Relaxed structures: amorphous Ga49Si29Sn22 oxide

A learned potential made each cell by melting and quenching, and DFT then relaxed it at 0 K.

A cell of the glass, with its volume free (Ga18O65Si11Sn8), relaxed in r2SCAN+rVV10:
102
Lattice="10.8686 0 0 0 10.8686 0 0 0 10.8686" pbc="T T T"
Si 7.393 5.673 0.018
O 4.014 7.49 0.037
O 0.854 1.084 0.125
Ga 2.583 4.147 0.147
O 4.457 4.702 0.158
Sn 1.942 7.924 0.369
O 0.505 3.63 0.476
O 1.99 5.851 0.508
Si 5.823 0.211 0.697
O 7.599 4.204 0.763
Ga 0.099 5.462 0.772
O 5.201 1.78 0.941
O 9.4 1.928 0.87
Si 4.688 6.212 0.856
O 6.263 6.464 0.859
O 0.001 7.443 0.885
O 7.289 0.055 1.217
Ga 9.065 10.865 1.18
O 2.812 2.996 1.538
O 4.837 10.13 1.648
Ga 8.903 3.39 2.003
O 9.58 5.153 2.058
O 2.319 8.132 2.302
O 4.191 6.231 2.374
Ga 4.344 2.514 2.647
O 9.849 10.451 2.711
Ga 1.487 3.287 2.849
O 5.474 3.865 2.933
O 1.064 5.15 2.877
O 7.773 2.486 3.026
Ga 2.45 6.383 3.131
O 10.722 2.587 3.215
O 8.741 7.575 3.206
Si 5.144 9.912 3.239
O 6.563 9.151 3.391
O 5.173 0.672 3.717
Sn 10.217 6.35 3.668
O 1.589 0.042 3.842
O 2.89 2.642 3.937
Ga 5.225 5.33 3.958
Sn 10.571 0.769 4.084
Si 7.402 7.922 4.063
O 4.027 9.178 4.118
Sn 2.06 9.075 4.171
O 6.466 6.64 4.323
O 1.078 7.316 4.306
O 3.315 5.419 4.467
Si 7.819 2.592 4.613
O 8.49 4.017 5.01
O 8.8 1.359 5.085
O 6.373 2.336 5.303
Si 5.526 0.951 5.355
O 9.832 6.04 5.545
O 7.978 8.564 5.513
Ga 2.64 1.897 5.561
O 10.127 10.175 5.58
O 0.914 1.449 5.938
O 5.268 4.686 5.907
Ga 8.285 10.566 5.933
O 6.457 10.652 5.898
O 4.127 1.048 6.126
Si 9.088 4.777 6.35
O 3.826 7.408 6.296
O 1.811 9.209 6.307
Sn 3.413 5.374 6.413
Ga 0.685 10.64 6.649
O 2.885 3.379 6.85
O 7.934 5.812 7.107
Ga 7.957 7.654 7.095
O 10.345 4.168 7.18
O 7.87 3.43 7.36
O 1.791 6.066 7.424
Sn 6.269 4.604 7.616
Si 4.817 7.548 7.591
Ga 2.088 7.947 7.642
O 8.555 0.415 7.738
O 6.302 8.053 7.763
O 4.709 5.955 8.1
O 9.289 8.424 8.174
Si 3.261 2.839 8.371
Ga 0.652 4.854 8.357
Ga 8.427 2.148 8.53
O 3.796 8.515 8.46
O 0.482 10.568 8.458
O 2.894 1.332 8.728
O 4.827 3.231 8.702
Ga 9.536 10.237 8.806
O 2.206 3.857 9.2
O 10.119 2.37 9.253
O 1.121 7.997 9.3
O 6.723 4.945 9.556
Ga 1.769 0.264 9.7
O 10.58 5.652 9.72
O 7.148 1.919 9.797
Sn 10.015 7.657 9.922
Ga 4.32 9.205 10.114
O 5.528 10.493 10.082
O 8.367 6.828 10.496
Sn 5.982 3.239 10.586
O 9.555 9.729 10.553
O 2.621 9.778 10.638
Si 10.668 2.263 10.76

A cell of the glass, with its volume free (Ga18O63Si10Sn8), relaxed in r2SCAN+rVV10:
99
Lattice="10.8506 0 0 0 10.8506 0 0 0 10.8506" pbc="T T T"
O 0.339 1.175 0.234
O 10.028 9.098 0.169
O 1.906 6 0.548
Si 9.357 7.687 0.5
Ga 4.553 8.074 0.51
O 5.848 6.759 0.575
Sn 2.555 0.708 0.731
Si 9.667 1.001 0.887
O 2.191 2.7 1.061
Si 0.46 5.443 1.127
O 10.362 6.715 1.312
O 6.775 0.115 1.448
O 7.723 5.24 1.425
O 9.296 2.444 1.463
O 4.265 0.988 1.683
O 8.189 7.951 1.658
Ga 8.02 3.533 2.028
O 9.924 0.03 2.151
Ga 6.71 6.607 2.232
O 4.132 8.428 2.21
Si 5.77 1.052 2.285
O 1.795 10.395 2.379
O 6.395 2.607 2.487
O 0.596 4.624 2.512
Ga 2.046 3.5 2.792
Si 0.267 10.207 2.956
O 10.769 8.655 3.224
O 5.674 5.561 3.439
Ga 8.881 8.143 3.364
Ga 3.154 9.32 3.406
O 3.122 4.693 3.664
O 6.829 7.844 3.729
O 5.744 0.367 3.793
O 8.193 4.208 3.826
O 1.799 2.105 3.921
O 9.581 6.714 4.285
O 8.514 9.696 4.312
Sn 6.278 3.767 4.428
Ga 6.612 9.68 4.397
O 0.319 0.054 4.472
O 2.174 8.235 4.657
O 4.741 8.82 4.817
O 4.71 2.752 4.941
Ga 0.416 7.546 4.88
O 2.95 10.675 4.865
Si 1.708 0.938 4.981
Sn 5.424 6.896 4.965
Sn 9.653 4.932 5.155
O 7.22 2.234 5.501
Sn 2.625 5.051 5.483
O 0.749 5.739 5.457
Ga 5.578 1.222 5.638
Ga 9.813 9.999 5.626
O 10.124 3.158 5.778
O 6.237 5.258 5.935
O 3.738 6.62 6.052
O 6.57 10.411 6.098
O 10.671 8.583 6.248
Sn 3.256 9.023 6.249
Ga 8.785 2.143 6.428
O 1.413 1.275 6.495
O 6.85 7.585 6.54
O 9.245 0.381 6.778
O 8.67 5.474 6.833
O 2.719 3.757 6.918
O 4.434 0.836 7.054
Si 7.184 6.02 7.073
Ga 6.461 9.222 7.48
O 4.663 8.888 7.737
O 6.173 3.163 7.937
O 2.272 9.713 7.852
Ga 1.591 0.723 8.182
O 8.549 2.098 8.368
Sn 4.587 2.052 8.539
Si 2.402 3.954 8.487
O 6.543 5.951 8.535
Ga 9.072 0.211 8.675
O 2.033 5.475 8.794
O 7.519 9.902 8.849
O 0.057 10.705 8.827
O 1.276 2.793 8.891
Si 7.192 2.666 9.079
Ga 3.596 9.485 9.231
O 3.731 3.609 9.352
O 0.858 7.583 9.422
O 3.12 0.861 9.461
O 6.202 1.449 9.725
Si 2.061 6.658 9.904
O 3.453 7.544 9.928
Ga 0.589 9.285 9.9
O 8.66 6.988 10.082
O 7.514 3.71 10.249
Sn 7.238 5.672 10.329
O 5.113 9.605 10.397
O 8.671 0.536 10.54
Ga 6.746 10.63 10.493
Ga 0.735 2.951 10.674
O 2.245 9.767 10.691
O 10.693 4.48 10.819

A cell of the glass, with its volume free (Ga18O65Si11Sn8), relaxed in r2SCAN+rVV10:
102
Lattice="10.886 0 0 0 10.886 0 0 0 10.886" pbc="T T T"
O 1.051 6.531 0.03
Ga 9.616 9.063 0.172
O 1.689 9.151 0.205
O 4.077 3.194 0.412
O 2.306 1.267 0.554
O 7.455 3.311 0.595
O 6.069 6.008 0.575
O 5.573 0.74 0.82
Si 8.741 4.376 0.862
Ga 5.798 2.596 0.989
Si 1.229 7.747 1.026
O 5.863 8.942 1.091
Ga 2.682 10.477 1.21
O 9.617 10.563 1.192
Si 2.827 2.581 1.316
O 10.599 8.166 1.544
Sn 7.008 7.369 1.61
O 9.872 3.626 1.678
O 1.808 3.717 1.723
Si 5.506 10.32 1.845
O 8.204 5.554 1.932
O 2.171 7.752 2.317
O 4.02 10.222 2.45
O 3.544 1.998 2.75
O 5.902 3.369 2.717
Ga 0.375 3.988 2.816
Sn 10.514 9.874 2.817
O 1.432 10.761 2.767
O 7.974 8.464 2.921
O 6.647 10.752 2.922
Ga 7.092 4.709 3.19
O 6.043 6.278 3.221
O 0.262 5.674 3.51
Si 7.621 9.798 3.788
O 3.382 5.841 3.885
Sn 1.715 6.868 4.044
Sn 2.136 1.301 4.109
O 0.545 2.576 4.13
Ga 4.762 2.964 4.145
O 9.121 10.281 4.165
O 0.192 8.401 4.267
Si 4.874 6.114 4.363
O 7.968 4.192 4.74
O 5.871 1.704 5.001
O 3.114 2.967 4.963
O 5.33 4.685 5.093
O 7.969 7.304 5.193
O 6.772 9.711 5.213
O 4.993 7.414 5.311
Ga 9.707 7.729 5.274
O 0.881 0.282 5.376
O 9.119 1.469 5.734
O 2.318 8.141 5.652
Ga 10.803 2.106 5.9
Sn 7.501 2.451 5.885
O 3.616 0.426 5.992
O 1.428 5.171 5.96
Ga 8.044 5.546 6.072
Ga 1.15 9.503 6.134
Ga 5.473 10.858 6.082
O 9.843 6.052 6.2
Ga 6.578 8.088 6.298
Sn 2.798 3.936 6.722
O 10.393 8.773 6.741
O 10.389 3.611 6.902
Si 0.086 5.099 6.909
Ga 3.758 7.745 6.855
O 1.756 2.081 7.014
O 6.699 6.326 7.081
O 5.118 9.171 7.112
O 6.752 0.917 7.212
Ga 5.474 4.979 7.217
O 3.783 5.851 7.191
O 4.62 3.315 7.34
O 7.378 3.921 7.292
Si 2.764 0.833 7.366
O 1.937 10.332 7.799
O 8.007 8.409 7.914
O 9.125 10.691 8.012
Si 9.483 9.123 8.06
O 0.406 5.77 8.321
Si 7.792 0.585 8.445
O 2.589 7.797 8.435
O 3.723 1.234 8.623
O 2.55 4.036 8.828
O 8.39 1.919 9.073
O 5.676 4.819 9.238
Ga 4.165 3.148 9.258
Sn 2.076 5.98 9.32
O 5.509 7.512 9.29
Sn 7.45 3.608 9.367
O 10.322 8.836 9.388
Ga 2.511 9.342 9.375
O 6.797 10.49 9.391
Ga 6.928 8.575 9.478
O 5.801 2.282 9.72
Ga 5.104 0.456 9.834
Si 5.204 6.174 10.14
O 8.837 4.828 10.177
O 3.872 10.078 10.327
O 3.66 6.033 10.465
O 8.073 8.049 10.848

A cell of the glass, with its volume free (Ga18O65Si11Sn8), relaxed in r2SCAN+rVV10:
102
Lattice="10.8238 0 0 0 10.8238 0 0 0 10.8238" pbc="T T T"
O 0.882 8.657 0.071
O 2.834 4.552 0.376
O 6.504 8.278 0.392
Ga 9.413 0.884 0.631
O 1.289 1.914 0.607
O 4.372 2.627 0.619
O 8.824 2.666 0.6
O 0.349 5.348 0.773
O 8.181 10.449 1.024
Ga 4.959 7.469 1.142
Ga 8.836 8.801 1.056
Ga 9.419 5.406 1.27
O 8.539 7.014 1.343
Ga 2.521 2.96 1.36
O 5.075 5.59 1.428
O 4.562 0.174 1.719
Si 1.042 8.794 1.654
Si 4.897 1.759 1.904
O 7.447 4.566 1.961
O 2.208 9.882 1.953
O 10.376 9.302 2.207
O 1.445 7.394 2.327
O 6.402 1.896 2.355
O 9.642 1.321 2.592
Sn 8.157 2.723 2.637
Si 3.691 9.95 2.577
Si 6.158 5.271 2.651
O 4.38 8.442 2.674
O 9.684 4.253 2.828
O 3.651 2.424 2.894
O 1.459 3.723 3.18
O 6.309 6.742 3.289
Ga 10.061 10.615 3.571
O 5.535 4.236 3.705
Si 0.079 4.195 3.871
Ga 1.97 6.924 3.941
O 3.296 5.639 4.049
O 3.585 10.603 4.059
O 0.9 10.589 4.265
Sn 3.056 3.674 4.477
O 0.331 5.722 4.492
Sn 4.956 7.362 4.609
O 7.703 2.626 4.708
Si 2.271 0.214 4.879
O 8.91 10.367 4.918
O 3.072 8.02 5.008
O 2.195 1.806 5.192
O 10.504 3.314 5.175
Ga 6.321 3.838 5.312
O 0.523 8.061 5.279
O 5.994 8.833 5.322
O 7.688 5.074 5.589
O 4.477 3.289 5.789
Si 0.095 6.625 5.875
Ga 8.904 2.905 6.089
O 5.212 6.126 6.16
O 1.945 3.914 6.393
O 2.442 10.41 6.405
Ga 0.911 2.32 6.529
Si 8.989 10.771 6.475
O 9.856 1.399 6.615
O 9.566 6.469 6.662
Sn 2.03 8.459 6.699
O 7.414 0.204 6.945
O 1.378 6.419 6.869
Ga 6.119 9.676 6.854
Si 8.305 5.514 6.993
O 6.251 3.273 7.277
O 4.945 0.166 7.391
Si 4.6 3.477 7.422
O 9.605 9.653 7.407
O 8.886 4.075 7.618
Ga 3.199 0.572 7.939
Ga 2.035 5.03 7.906
Sn 5.103 6.767 8.01
O 3.531 8.032 7.971
O 1.517 1.54 8.083
O 3.974 4.846 8.096
O 7.365 6.269 8.066
O 4.126 2.264 8.364
O 1.034 8.755 8.38
Sn 6.22 1.405 8.501
O 6.122 8.564 8.453
O 8.153 1.726 8.87
Ga 10.265 9.4 9.081
O 1.022 4.272 9.218
O 2.724 10.538 9.52
Sn 8.16 3.476 9.674
O 2.145 6.474 9.653
Ga 2.366 8.42 9.719
O 6.186 3.461 9.843
Ga 1.355 0.947 9.905
O 5.538 6.15 9.882
Sn 7.563 6.955 10.039
O 9.004 8.362 9.968
O 10.469 0.201 10.063
O 5.841 0.346 10.084
Ga 5.476 9.449 10.064
O 8.673 5.266 10.299
Si 1.477 5.234 10.474
Ga 4.812 4.396 10.713
O 3.987 8.476 10.725

A cell of the glass, with its volume free (Ga18O63Si10Sn8), relaxed in r2SCAN+rVV10:
99
Lattice="10.9003 0 0 0 10.9003 0 0 0 10.9003" pbc="T T T"
Sn 3.721 5.396 0.241
O 5.796 5.671 0.186
Sn 5.974 9.206 0.241
O 6.861 0.003 0.471
O 0.732 10.698 0.63
Sn 10.151 1.079 0.936
Ga 3.455 2.549 0.939
Sn 6.862 3.915 0.971
O 10.222 4.082 0.98
O 2.325 4.076 1.128
O 7.925 2.287 1.541
O 2.652 9.027 1.631
O 10.89 8.449 1.72
Si 1.145 9.563 1.668
Si 7.447 0.746 1.819
O 5.055 3.274 1.812
O 8.123 8.271 1.936
Ga 0.718 3.905 2.05
O 3.552 6.24 2.01
O 8.928 0.092 2.144
O 0.493 2.056 2.118
O 5.452 8.543 2.082
Si 9.586 7.993 2.541
O 7.386 4.842 2.611
Ga 3.726 7.935 2.571
O 3.137 1.852 2.802
O 9.807 6.401 2.798
O 6.311 0.641 2.943
O 1.051 10.253 3.204
Ga 1.515 1.13 3.32
Ga 6.875 8.228 3.286
Sn 4.461 3.112 3.711
O 0.566 4.275 3.895
Si 6.955 5.248 4.092
O 9.727 8.698 4.068
O 5.321 4.927 4.239
Sn 10.858 6.057 4.392
O 7.025 6.816 4.39
O 4.022 7.758 4.492
O 3.024 4.218 4.615
O 1.34 7.409 4.62
O 7.116 9.505 4.576
Ga 6.253 0.282 4.728
Ga 0.639 9.13 4.725
O 0.72 1.692 4.855
O 5.258 1.933 5.017
Ga 3.875 5.892 5.002
O 7.649 4.34 5.245
Ga 1.582 3.305 5.402
Ga 8.733 9.711 5.494
O 2.125 9.951 5.636
O 7.853 0.624 5.839
O 9.594 6.306 5.81
Ga 3.713 9.057 5.886
O 10.512 10.123 6.001
O 4.884 10.49 5.983
O 2.681 1.871 6.311
Sn 1.081 0.548 6.578
Ga 4.409 1.327 6.657
O 3.673 5.883 6.78
O 0.855 4.125 6.855
Ga 7.542 4.349 7.018
O 8.488 8.504 7.058
Si 9.306 7.052 7.175
Si 7.562 1.279 7.314
O 6.077 1.924 7.373
O 10.771 1.755 7.533
O 3.36 8.34 7.609
O 8.34 2.727 7.665
O 8.26 5.983 7.896
Si 3.995 6.829 8.037
O 10.657 7.336 8.005
Si 0.428 3.174 8.107
O 6.132 4.523 8.212
O 5.563 7.155 8.203
O 7.719 0.142 8.419
O 2.105 0.069 8.508
O 4.066 1.689 8.54
Ga 8.306 9.398 8.802
Ga 5.385 2.963 9.004
O 10.222 4.006 9.001
O 1.657 2.728 9.098
Ga 2.839 9.33 9.205
Si 2.637 1.454 9.301
Sn 6.796 6.171 9.38
O 3.333 6.341 9.44
Si 10.856 8.026 9.511
Ga 8.593 2.905 9.564
O 9.922 9.343 9.551
O 7.268 8.209 9.93
O 1.469 8.395 9.851
O 9.632 1.538 10.076
O 4.419 9.446 10.055
O 6.791 2.691 10.175
O 4.161 3.62 10.306
O 8.143 4.835 10.379
Ga 10.029 5.164 10.5
O 10.323 6.888 10.52
O 2.945 1.14 10.842

A cell of the glass, with its volume free (Ga18O65Si11Sn8), relaxed in r2SCAN+rVV10:
102
Lattice="10.9638 0 0 0 10.9638 0 0 0 10.9638" pbc="T T T"
O 6.355 1.187 0.012
Ga 2.065 3.123 0.111
O 9.86 0.856 0.179
Sn 2.44 6.22 0.578
Si 6.588 2.543 0.89
O 10.769 3.142 0.962
O 3.241 4.414 1.043
Ga 10.249 4.875 0.999
O 8.174 2.689 1.181
Si 9.656 1.979 1.318
Si 7.8 6.603 1.384
O 2.378 10.009 1.422
O 8.745 7.895 1.52
O 2.376 2.144 1.682
O 0.647 5.886 1.673
O 8.676 5.302 1.974
O 5.518 2.604 2.065
O 6.389 6.503 2.165
O 2.803 7.189 2.432
Sn 3.804 3.398 2.679
O 9.865 1.444 2.789
Ga 2.11 9.151 2.996
Ga 9.661 8.24 3.055
Ga 1.88 1.283 3.195
O 0.534 8.115 3.411
O 4.518 5.007 3.501
Sn 1.409 6.258 3.515
Si 5.597 6.159 3.555
O 1.05 10.703 3.551
O 9.024 9.815 3.768
O 7.411 3.25 3.921
O 10.375 4.074 3.856
O 1.996 4.312 3.865
Ga 10.272 0.184 3.97
O 3.447 1.894 4.021
Sn 8.59 4.845 4.037
O 4.938 7.499 4.099
O 9.142 6.888 4.169
O 3.432 9.629 4.182
O 6.107 9.878 4.183
O 0.901 2.183 4.631
O 6.735 5.671 4.612
Si 4.84 9.021 4.599
Si 0.677 3.917 4.881
Ga 7.629 10.451 4.869
Si 7.034 2.36 5.21
O 8.158 1.189 5.265
O 0.647 5.692 5.322
O 5.661 1.557 5.474
O 10.475 0.052 5.832
Ga 3.95 1.976 5.797
Ga 9.209 7.033 6.016
O 8.883 5.18 6.067
O 2.378 7.676 6.102
O 4.878 8.768 6.296
O 3.724 3.644 6.436
Sn 0.739 1.44 6.5
O 7.061 3.482 6.468
Ga 7 5.411 6.485
O 8.054 9.691 6.506
O 0.502 3.464 6.6
O 7.39 7.223 6.602
O 10.561 8.207 6.553
O 4.504 6.17 6.786
Ga 0.99 6.734 6.872
Si 3.787 7.673 6.865
O 2.675 1.146 7.045
Si 3.704 4.865 7.439
Sn 9.801 9.867 7.492
O 2.172 5.345 7.776
Sn 6.882 8.688 7.822
O 10.57 6.084 7.994
Ga 7.874 3.338 8.146
O 0.283 0.301 8.18
O 3.507 8.016 8.42
O 7.445 5.177 8.479
O 6.546 2.114 8.575
O 9.607 2.951 8.571
O 8.771 0.225 8.745
Sn 0.302 4.347 8.731
O 4.715 4.503 8.71
O 8.74 8.272 8.74
O 6 10.151 8.721
Ga 2.383 1.017 8.97
O 5.898 7.415 9.054
Ga 8.898 6.458 9.261
Ga 7.038 0.477 9.421
Ga 10.205 1.334 9.443
O 1.002 2.369 9.449
Ga 5.114 2.821 9.525
Si 4.464 7.853 9.724
O 2.184 10.423 9.775
O 3.48 2.184 9.931
Ga 5.995 5.551 9.901
O 9.857 5.191 10.196
O 1.528 4.774 10.289
O 4.311 6.44 10.569
O 1.901 7.942 10.703
O 4.25 9.077 10.729
O 6.145 3.799 10.778
O 7.506 6.377 10.765
Si 2.63 9.409 10.935
